Relaxed crystal structures

SrAgBi (Pnma), relaxed in r2SCAN+rVV10:
{"group": "Pnma", "cell": {"a": 8.206, "b": 4.921, "c": 8.522}, "sites": [["Sr", "4c", 0.0019, 0.25, 0.7143], ["Ag", "4c", 0.1868, 0.25, 0.0811], ["Bi", "4c", 0.7786, 0.25, 0.0917]]}

InBi (P42/mnm), relaxed in r2SCAN+rVV10:
{"group": "P4_2/mnm", "cell": {"a": 8.197, "c": 4.761}, "sites": [["In", "4f", 0.3229, 0.3229, 0], ["Bi", "4g", 0.3191, 0.6809, 0]]}

InBi (Pnnm), relaxed in r2SCAN+rVV10:
{"group": "Pnnm", "cell": {"a": 7.453, "b": 8.068, "c": 4.754}, "sites": [["In", "4g", 0.4101, 0.2627, 0], ["Bi", "4g", 0.2284, 0.5963, 0]]}

GaBi (Pnnm), relaxed in r2SCAN+rVV10:
{"group": "Pnnm", "cell": {"a": 7.157, "b": 7.592, "c": 4.503}, "sites": [["Ga", "4g", 0.3961, 0.2694, 0], ["Bi", "4g", 0.2414, 0.6098, 0]]}
